Relaxed structures from a DFT study of these cases:
- tetrakis(dimethylamido)molybdenum adsorbed on a full inhibitor layer of butanethiol (bound by BuSH → C4H9S* + ½ H2; 5.6 per nm²) on bare TiN(100)
- the reaction Mo(NMe2)4 → C8H23MoN4* + H* (by C-H scission, on the surface's metal atoms; Mo(NMe2)4 = tetrakis(dimethylamido)molybdenum) at a full inhibitor layer of butanethiol (bound by BuSH → C4H9S* + ½ H2; 5.6 per nm²) on bare TiN(100)
- the reaction [C4H9S]* + Mo(NMe2)4 → NMe2* + [C4H9S]Mo(NMe2)3 (Mo(NMe2)4 = tetrakis(dimethylamido)molybdenum) at a full inhibitor layer of butanethiol (bound by BuSH → C4H9S* + ½ H2; 5.6 per nm²) on bare TiN(100)
- tetrakis(dimethylamido)molybdenum adsorbed on a full inhibitor layer of butanethiol (bound by BuSH → C4H9S* + ½ H2; 5.6 per nm²), less one molecule per cell, on bare TiN(100)
- the reaction [C4H9S]* + Mo(NMe2)4 → NMe2* + [C4H9S]Mo(NMe2)3 (Mo(NMe2)4 = tetrakis(dimethylamido)molybdenum) at a full inhibitor layer of butanethiol (bound by BuSH → C4H9S* + ½ H2; 5.6 per nm²), less one molecule per cell, on bare TiN(100)
- the reaction Mo(NMe2)4 → C8H23MoN4* + H* (by C-H scission, on the surface's metal atoms; Mo(NMe2)4 = tetrakis(dimethylamido)molybdenum) at a full inhibitor layer of butanethiol (bound by BuSH → C4H9S* + ½ H2; 5.6 per nm²), less one molecule per cell, on bare TiN(100)

They can include metastable forms and reference structures, such as a clean host or a free molecule. Learned potentials proposed many of the starting structures, and made any amorphous part.

A slab (C44H105MoN84S9Ti80), relaxed in r2SCAN+rVV10 with the first 80 atoms held:
323
Lattice="13.3585 0 0 0 13.3585 0 0 0 32.5" pbc="T T F"
N 0 0 6
N 6.679 0 6
Ti 4.676 0.668 6
Ti 11.355 0.668 6
N 2.672 1.336 6
N 9.351 1.336 6
Ti 0.668 2.004 6
Ti 7.347 2.004 6
N 5.343 2.672 6
N 12.023 2.672 6
Ti 3.34 3.34 6
Ti 10.019 3.34 6
N 1.336 4.008 6
N 8.015 4.008 6
Ti 6.011 4.676 6
Ti 12.691 4.676 6
N 4.008 5.343 6
N 10.687 5.343 6
Ti 2.004 6.011 6
Ti 8.683 6.011 6
N 0 6.679 6
N 6.679 6.679 6
Ti 4.676 7.347 6
Ti 11.355 7.347 6
N 2.672 8.015 6
N 9.351 8.015 6
Ti 0.668 8.683 6
Ti 7.347 8.683 6
N 5.343 9.351 6
N 12.023 9.351 6
Ti 3.34 10.019 6
Ti 10.019 10.019 6
N 1.336 10.687 6
N 8.015 10.687 6
Ti 6.011 11.355 6
Ti 12.691 11.355 6
N 4.008 12.023 6
N 10.687 12.023 6
Ti 2.004 12.691 6
Ti 8.683 12.691 6
Ti 0 0 8.112
Ti 6.679 0 8.112
N 4.676 0.668 8.112
N 11.355 0.668 8.112
Ti 2.672 1.336 8.112
Ti 9.351 1.336 8.112
N 0.668 2.004 8.112
N 7.347 2.004 8.112
Ti 5.343 2.672 8.112
Ti 12.023 2.672 8.112
N 3.34 3.34 8.112
N 10.019 3.34 8.112
Ti 1.336 4.008 8.112
Ti 8.015 4.008 8.112
N 6.011 4.676 8.112
N 12.691 4.676 8.112
Ti 4.008 5.343 8.112
Ti 10.687 5.343 8.112
N 2.004 6.011 8.112
N 8.683 6.011 8.112
Ti 0 6.679 8.112
Ti 6.679 6.679 8.112
N 4.676 7.347 8.112
N 11.355 7.347 8.112
Ti 2.672 8.015 8.112
Ti 9.351 8.015 8.112
N 0.668 8.683 8.112
N 7.347 8.683 8.112
Ti 5.343 9.351 8.112
Ti 12.023 9.351 8.112
N 3.34 10.019 8.112
N 10.019 10.019 8.112
Ti 1.336 10.687 8.112
Ti 8.015 10.687 8.112
N 6.011 11.355 8.112
N 12.691 11.355 8.112
Ti 4.008 12.023 8.112
Ti 10.687 12.023 8.112
N 2.004 12.691 8.112
N 8.683 12.691 8.112
Ti 4.689 0.655 10.213
Ti 11.373 0.677 10.225
N 2.669 1.338 10.238
Ti 0.633 1.996 10.222
Ti 7.358 2.024 10.243
Ti 3.354 3.355 10.247
N 1.335 4.003 10.248
Ti 5.998 4.663 10.236
Ti 12.688 4.676 10.219
N 10.68 5.342 10.24
Ti 1.987 6.019 10.222
Ti 8.668 6.018 10.214
Ti 4.687 7.336 10.237
Ti 11.342 7.365 10.218
Ti 0.677 8.692 10.224
Ti 7.33 8.677 10.232
Ti 3.33 10.001 10.231
Ti 10.025 10.03 10.219
Ti 6.025 11.357 10.222
Ti 12.677 11.352 10.236
Ti 2.015 12.671 10.208
Ti 8.676 12.698 10.245
N 6.684 0.012 10.269
N 9.358 1.329 10.279
N 5.344 2.664 10.269
N 12.023 2.678 10.254
Ti 10.035 3.313 10.251
N 8.02 4.012 10.279
N 3.997 5.346 10.271
N 6.675 6.667 10.272
N 13.345 6.688 10.259
N 2.676 8.004 10.27
N 9.339 8.027 10.259
N 5.336 9.353 10.267
N 12.026 9.35 10.265
N 1.33 10.688 10.264
N 8.019 10.682 10.268
N 4.015 12.006 10.258
N 10.683 12.035 10.269
N 0.011 13.346 10.272
N 4.618 0.621 12.244
N 11.431 0.686 12.242
Ti 2.679 1.338 12.217
Ti 10.683 5.342 12.224
N 2.071 12.706 12.238
N 0.696 1.987 12.344
N 7.414 2.034 12.306
Ti 1.315 4.012 12.252
N 5.944 4.641 12.302
N 12.681 4.719 12.314
N 1.919 5.989 12.274
N 8.728 6.049 12.25
N 11.279 7.332 12.267
N 4.726 7.372 12.278
N 0.72 8.711 12.266
N 7.28 8.652 12.292
N 3.276 9.983 12.29
N 10.075 10.054 12.253
N 12.628 11.328 12.299
N 6.069 11.384 12.256
N 8.615 12.663 12.292
Ti 6.662 0.04 12.364
Ti 9.383 1.324 12.384
Ti 5.339 2.663 12.383
N 3.329 3.334 12.43
N 10.028 3.343 12.409
Ti 8.019 4.022 12.394
Ti 3.988 5.34 12.384
Ti 6.696 6.644 12.374
Ti 13.334 6.708 12.362
Ti 2.683 7.977 12.363
Ti 9.33 8.051 12.363
Ti 12.034 9.327 12.36
Ti 5.337 9.366 12.375
Ti 1.33 10.711 12.372
Ti 8.027 10.674 12.366
Ti 4.03 11.98 12.353
Ti 10.68 12.045 12.381
Ti 0.028 13.327 12.378
Ti 12.068 2.672 12.467
S 10.244 0.068 14.511
S 6.009 1.477 14.543
S 3.58 6.64 14.53
S 12.92 8.023 14.517
S 8.949 9.439 14.512
S 4.939 10.762 14.52
S 0.943 12.108 14.514
S 7.658 5.39 14.559
H 3.898 0.327 14.727
S 12.534 2.768 14.813
H 8.031 12.586 14.997
H 1.379 5.787 15.074
H 10.721 7.164 15.059
H 2.764 9.908 15.13
H 12.101 11.332 15.128
H 10.177 2.833 15.232
H 5.507 4.541 15.233
H 10.836 4.464 15.173
H 6.774 8.626 15.173
H 3.305 2.66 15.349
C 4.534 0.888 15.425
C 11.016 3.453 15.56
C 2.316 5.921 15.628
C 11.665 7.279 15.607
C 8.932 12.795 15.586
C 7.73 8.774 15.687
C 3.712 10.054 15.661
C 13.049 11.458 15.662
C 6.454 4.721 15.754
H 2.662 4.932 15.943
H 12.02 6.28 15.88
H 4.076 9.064 15.947
H 8.087 7.788 15.993
H 0.022 10.463 15.97
H 9.272 11.84 15.992
C 3.727 1.985 16.106
H 6.83 3.751 16.089
H 4.877 0.157 16.162
H 8.262 1.36 16.23
H 1.984 0.747 16.318
H 12.527 0 16.517
H 1.738 7.8 16.465
H 11.014 9.091 16.546
H 7.128 10.643 16.544
H 5.881 6.626 16.552
H 3.06 11.884 16.573
C 8.617 0.433 16.689
H 4.388 2.597 16.731
C 2.109 6.836 16.826
C 11.463 8.139 16.847
H 1.202 3.03 16.918
C 6.248 5.666 16.927
C 7.562 9.699 16.884
C 3.512 10.937 16.883
C 12.874 12.377 16.86
C 2.61 1.382 16.955
C 11.069 3.479 17.078
H 6.731 12.843 17.057
H 9.533 0.677 17.242
H 8.955 3.21 17.329
H 9.452 4.883 17.262
H 3.082 7.03 17.293
H 12.443 8.376 17.277
H 8.549 9.934 17.301
H 4.489 11.177 17.321
H 0.489 12.535 17.339
H 11.339 2.48 17.444
H 11.866 4.155 17.415
H 7.214 5.86 17.411
H 0.173 6.106 17.415
H 10.925 11.646 17.41
H 4.3 4.937 17.472
H 9.616 7.237 17.489
H 1.652 10.057 17.499
C 1.735 2.415 17.647
H 5.699 8.867 17.553
C 7.556 13.26 17.644
H 3.062 0.716 17.702
C 9.729 3.906 17.67
C 1.154 6.277 17.872
C 10.603 7.465 17.908
C 2.636 10.267 17.934
C 11.901 11.802 17.884
H 6.544 1.777 18.016
C 5.264 5.12 17.959
C 6.687 9.089 17.972
H 1.51 5.295 18.199
H 11.052 6.499 18.171
H 3.065 9.293 18.194
H 12.247 10.81 18.197
H 7.971 12.425 18.219
H 0.98 1.926 18.272
H 2.325 3.075 18.29
H 5.615 4.145 18.319
H 7.11 8.125 18.276
C 7.018 0.969 18.584
H 11.405 0.337 18.812
H 4.782 7.063 18.798
H 0.74 8.218 18.752
H 10 9.283 18.928
H 6.094 10.947 18.931
H 2.044 12.082 18.963
C 5.069 6.066 19.14
C 1.013 7.209 19.071
C 11.75 12.7 19.103
H 7.817 1.412 19.186
C 9.736 3.952 19.191
C 10.45 8.315 19.163
C 6.537 9.984 19.195
C 2.477 11.104 19.194
H 6.27 0.558 19.267
H 4.07 2.19 19.447
H 0.031 3.691 19.54
H 10.008 2.977 19.609
H 8.756 4.225 19.589
H 10.462 4.681 19.562
H 1.959 7.288 19.616
H 11.422 8.51 19.623
H 12.711 12.82 19.613
H 5.992 6.173 19.717
H 7.509 10.185 19.654
H 3.447 11.275 19.668
H 4.286 5.716 19.817
H 0.248 6.865 19.769
H 11.036 12.294 19.824
H 9.817 7.824 19.906
H 1.828 10.616 19.925
H 5.899 9.518 19.951
C 4.314 2.605 20.434
H 4.157 3.682 20.404
H 3.259 0.168 20.474
C 0.212 4.128 20.531
H 1.054 4.817 20.455
H 12.668 1.64 20.575
H 5.383 2.419 20.611
H 12.677 4.708 20.804
C 3.576 0.557 21.449
N 3.51 2.008 21.488
N 0.49 3.113 21.532
H 4.606 0.211 21.622
C 12.814 2.093 21.563
H 11.852 2.526 21.869
H 2.937 0.122 22.22
H 13.076 1.306 22.273
H 4.616 5.887 22.383
H 2.273 6.782 22.391
Mo 2.174 2.997 22.472
N 2.854 4.787 22.746
H 4.864 4.189 22.823
H 0.96 5.684 22.851
C 4.253 5.071 23.022
C 2.006 5.932 23.035
H 4.408 5.374 24.067
H 2.109 6.263 24.078
N 1.88 2.123 24.174
H 3.823 1.344 24.316
H 13.287 2.86 24.398
C 2.937 1.483 24.938
C 0.697 2.356 24.986
H 2.613 0.497 25.299
H 0.281 1.406 25.348
H 3.221 2.077 25.819
H 0.922 2.973 25.867

A slab (C44H105MoN84S9Ti80), relaxed in r2SCAN+rVV10 with the first 80 atoms held:
323
Lattice="13.3585 0 0 0 13.3585 0 0 0 32.5" pbc="T T F"
N 0 0 6
N 6.679 0 6
Ti 4.676 0.668 6
Ti 11.355 0.668 6
N 2.672 1.336 6
N 9.351 1.336 6
Ti 0.668 2.004 6
Ti 7.347 2.004 6
N 5.343 2.672 6
N 12.023 2.672 6
Ti 3.34 3.34 6
Ti 10.019 3.34 6
N 1.336 4.008 6
N 8.015 4.008 6
Ti 6.011 4.676 6
Ti 12.691 4.676 6
N 4.008 5.343 6
N 10.687 5.343 6
Ti 2.004 6.011 6
Ti 8.683 6.011 6
N 0 6.679 6
N 6.679 6.679 6
Ti 4.676 7.347 6
Ti 11.355 7.347 6
N 2.672 8.015 6
N 9.351 8.015 6
Ti 0.668 8.683 6
Ti 7.347 8.683 6
N 5.343 9.351 6
N 12.023 9.351 6
Ti 3.34 10.019 6
Ti 10.019 10.019 6
N 1.336 10.687 6
N 8.015 10.687 6
Ti 6.011 11.355 6
Ti 12.691 11.355 6
N 4.008 12.023 6
N 10.687 12.023 6
Ti 2.004 12.691 6
Ti 8.683 12.691 6
Ti 0 0 8.112
Ti 6.679 0 8.112
N 4.676 0.668 8.112
N 11.355 0.668 8.112
Ti 2.672 1.336 8.112
Ti 9.351 1.336 8.112
N 0.668 2.004 8.112
N 7.347 2.004 8.112
Ti 5.343 2.672 8.112
Ti 12.023 2.672 8.112
N 3.34 3.34 8.112
N 10.019 3.34 8.112
Ti 1.336 4.008 8.112
Ti 8.015 4.008 8.112
N 6.011 4.676 8.112
N 12.691 4.676 8.112
Ti 4.008 5.343 8.112
Ti 10.687 5.343 8.112
N 2.004 6.011 8.112
N 8.683 6.011 8.112
Ti 0 6.679 8.112
Ti 6.679 6.679 8.112
N 4.676 7.347 8.112
N 11.355 7.347 8.112
Ti 2.672 8.015 8.112
Ti 9.351 8.015 8.112
N 0.668 8.683 8.112
N 7.347 8.683 8.112
Ti 5.343 9.351 8.112
Ti 12.023 9.351 8.112
N 3.34 10.019 8.112
N 10.019 10.019 8.112
Ti 1.336 10.687 8.112
Ti 8.015 10.687 8.112
N 6.011 11.355 8.112
N 12.691 11.355 8.112
Ti 4.008 12.023 8.112
Ti 10.687 12.023 8.112
N 2.004 12.691 8.112
N 8.683 12.691 8.112
Ti 4.694 0.655 10.209
Ti 11.373 0.672 10.22
N 2.677 1.336 10.232
Ti 0.651 1.997 10.208
Ti 7.364 2.022 10.24
Ti 10.023 3.321 10.247
Ti 5.997 4.662 10.24
Ti 12.7 4.686 10.221
N 10.681 5.347 10.24
Ti 1.98 6.004 10.239
Ti 8.666 6.024 10.21
Ti 4.682 7.335 10.236
Ti 11.339 7.373 10.221
Ti 0.676 8.689 10.223
Ti 7.331 8.678 10.234
Ti 3.33 10 10.229
Ti 10.026 10.033 10.224
Ti 12.675 11.345 10.231
Ti 6.029 11.357 10.221
Ti 2.017 12.667 10.2
Ti 8.676 12.699 10.243
N 6.686 0.012 10.267
N 9.362 1.332 10.279
N 5.342 2.666 10.27
N 12.025 2.68 10.261
Ti 3.338 3.36 10.253
N 1.329 4.001 10.273
N 8.017 4.015 10.275
N 3.994 5.345 10.278
N 6.672 6.668 10.271
N 13.344 6.692 10.265
N 2.673 7.998 10.272
N 9.339 8.031 10.262
N 5.336 9.352 10.267
N 12.024 9.351 10.266
N 1.33 10.685 10.263
N 8.021 10.683 10.268
N 4.019 12.004 10.254
N 10.683 12.036 10.27
N 0.011 13.342 10.259
N 4.622 0.619 12.241
Ti 2.691 1.334 12.211
N 0.711 1.937 12.246
Ti 10.678 5.348 12.223
N 8.725 6.054 12.245
N 2.078 12.698 12.22
N 11.442 0.695 12.256
N 7.419 2.037 12.299
N 5.942 4.641 12.306
N 12.651 4.743 12.284
N 1.91 5.981 12.298
N 11.283 7.342 12.289
N 4.725 7.373 12.271
N 0.716 8.708 12.263
N 7.276 8.652 12.29
N 3.274 9.98 12.29
N 10.075 10.058 12.263
N 12.634 11.331 12.301
N 6.073 11.385 12.254
Ti 4.03 11.979 12.349
N 8.623 12.668 12.298
Ti 6.667 0.039 12.364
Ti 9.39 1.335 12.391
Ti 5.346 2.665 12.379
Ti 12.061 2.668 12.372
N 3.325 3.327 12.443
N 10.037 3.348 12.427
Ti 1.277 3.999 12.366
Ti 8.024 4.023 12.39
Ti 3.973 5.331 12.393
Ti 6.693 6.644 12.373
Ti 13.325 6.724 12.366
Ti 2.684 7.979 12.367
Ti 9.33 8.057 12.368
Ti 12.034 9.338 12.379
Ti 5.336 9.369 12.373
Ti 1.331 10.709 12.368
Ti 8.027 10.677 12.372
Ti 10.684 12.058 12.379
Ti 0.034 13.321 12.362
S 10.265 0.116 14.524
S 6.042 1.461 14.523
S 13.319 3.029 14.539
S 7.663 5.396 14.55
S 3.612 6.679 14.526
S 8.902 9.46 14.514
S 4.919 10.792 14.505
S 0.982 12.202 14.492
S 12.956 8.185 14.571
H 3.892 0.386 14.705
H 12.011 5.018 14.874
H 8.076 12.601 15.032
H 6.729 8.6 15.135
H 2.745 9.927 15.114
H 5.499 4.573 15.209
H 1.429 5.872 15.167
H 12.169 11.468 15.238
H 10.799 7.385 15.333
C 4.561 0.902 15.408
H 3.462 2.755 15.377
H 10.49 3.132 15.525
C 12.36 4.209 15.53
C 3.689 10.095 15.646
C 8.968 12.84 15.622
C 6.451 4.717 15.73
C 2.39 5.978 15.681
C 7.665 8.795 15.671
C 13.127 11.661 15.731
C 11.737 7.664 15.828
H 4.063 9.114 15.949
H 6.806 3.729 16.031
H 2.733 4.978 15.962
H 8.045 7.83 16.014
H 9.33 11.897 16.04
H 4.878 0.142 16.126
C 3.821 2.026 16.116
H 0.129 10.711 16.13
H 1.965 0.964 16.227
H 8.277 1.407 16.242
C 11.195 3.548 16.255
H 13.042 4.663 16.256
H 12.137 6.772 16.315
H 11.063 9.626 16.326
H 12.613 0.281 16.382
H 6.948 10.65 16.475
H 2.951 11.902 16.54
H 10.019 5.318 16.594
H 5.871 6.589 16.601
H 1.789 7.818 16.587
C 8.624 0.481 16.712
H 4.511 2.562 16.776
H 11.576 2.693 16.828
C 7.433 9.741 16.841
C 12.976 12.705 16.826
C 2.646 1.475 16.914
C 6.271 5.626 16.935
C 2.266 6.883 16.899
C 11.481 8.765 16.851
C 3.47 10.991 16.856
H 1.466 3.283 16.997
H 6.73 12.89 17.032
C 10.482 4.522 17.187
H 3.272 7.147 17.246
H 9.524 0.734 17.285
H 12.437 9.085 17.282
H 8.399 10.046 17.257
H 4.441 11.303 17.26
H 0.603 12.925 17.252
H 8.633 3.419 17.442
H 7.249 5.827 17.389
H 4.357 4.848 17.527
H 5.61 8.837 17.538
H 1.725 9.934 17.527
H 11.061 12.008 17.527
H 3.02 0.712 17.609
H 9.74 7.706 17.564
C 7.54 13.305 17.642
C 1.883 2.541 17.681
H 0.484 5.996 17.734
H 11.228 5.002 17.83
C 6.592 9.107 17.943
C 2.676 10.283 17.945
C 12.04 12.268 17.946
H 6.537 1.826 17.995
C 5.339 5.021 17.981
C 10.539 8.331 17.979
C 9.426 3.853 18.054
C 1.495 6.27 18.061
H 1.049 2.106 18.24
H 7.939 12.465 18.222
H 5.717 4.034 18.276
H 7.058 8.166 18.255
H 3.217 9.382 18.252
H 2.531 3.06 18.394
H 1.979 5.336 18.364
H 10.046 9.216 18.394
H 12.427 11.352 18.412
H 11.459 0.904 18.55
C 6.978 1.009 18.574
H 9.861 3.044 18.649
H 8.965 4.565 18.745
H 11.879 6.792 18.727
H 5.955 10.962 18.879
H 1.804 12.027 18.887
H 4.821 6.89 18.957
H 0.937 8.159 18.966
C 11.876 13.356 18.999
C 11.248 7.597 19.109
H 6.2 0.603 19.226
H 7.758 1.439 19.207
C 5.184 5.893 19.22
C 6.418 10.012 19.155
C 2.408 11.157 19.159
H 12.615 3.324 19.266
C 1.408 7.216 19.251
H 12.84 0.271 19.441
H 2.405 7.448 19.637
H 7.385 10.241 19.612
H 3.342 11.526 19.593
H 6.141 6.019 19.735
H 11.897 8.279 19.664
H 10.539 7.157 19.815
H 11.212 13.047 19.809
H 2.304 0.705 19.881
H 4.475 5.456 19.928
H 5.79 9.543 19.918
H 1.871 10.61 19.938
H 0.548 4.288 20.01
C 12.875 3.952 20.13
H 12.22 4.834 20.104
H 0.821 6.787 20.066
H 3.069 2.101 20.661
H 11.102 2.051 20.691
C 2.696 1.09 20.83
H 3.543 0.452 21.119
H 0.731 12.673 21.209
N 12.716 3.238 21.386
C 11.369 2.706 21.529
H 10.634 3.524 21.553
N 1.684 1.092 21.876
H 2.449 6.104 21.946
C 1.16 13.115 22.118
H 4.236 4.386 22.273
H 0.78 5.669 22.346
H 11.281 2.138 22.456
Mo 0.838 2.709 22.511
H 1.961 12.444 22.459
N 2.167 4.112 22.575
C 1.822 5.523 22.635
H 3.774 2.814 22.95
H 0.387 13.147 22.887
C 3.549 3.881 22.965
H 1.967 5.936 23.643
H 3.757 4.267 23.973
H 12.002 3.833 24.161
N 0.159 2.388 24.294
H 1.659 1.011 24.798
C 12.491 3.212 24.912
C 0.878 1.599 25.281
H 11.725 2.585 25.389
H 12.907 3.869 25.689
H 0.196 0.907 25.795
H 1.343 2.231 26.051
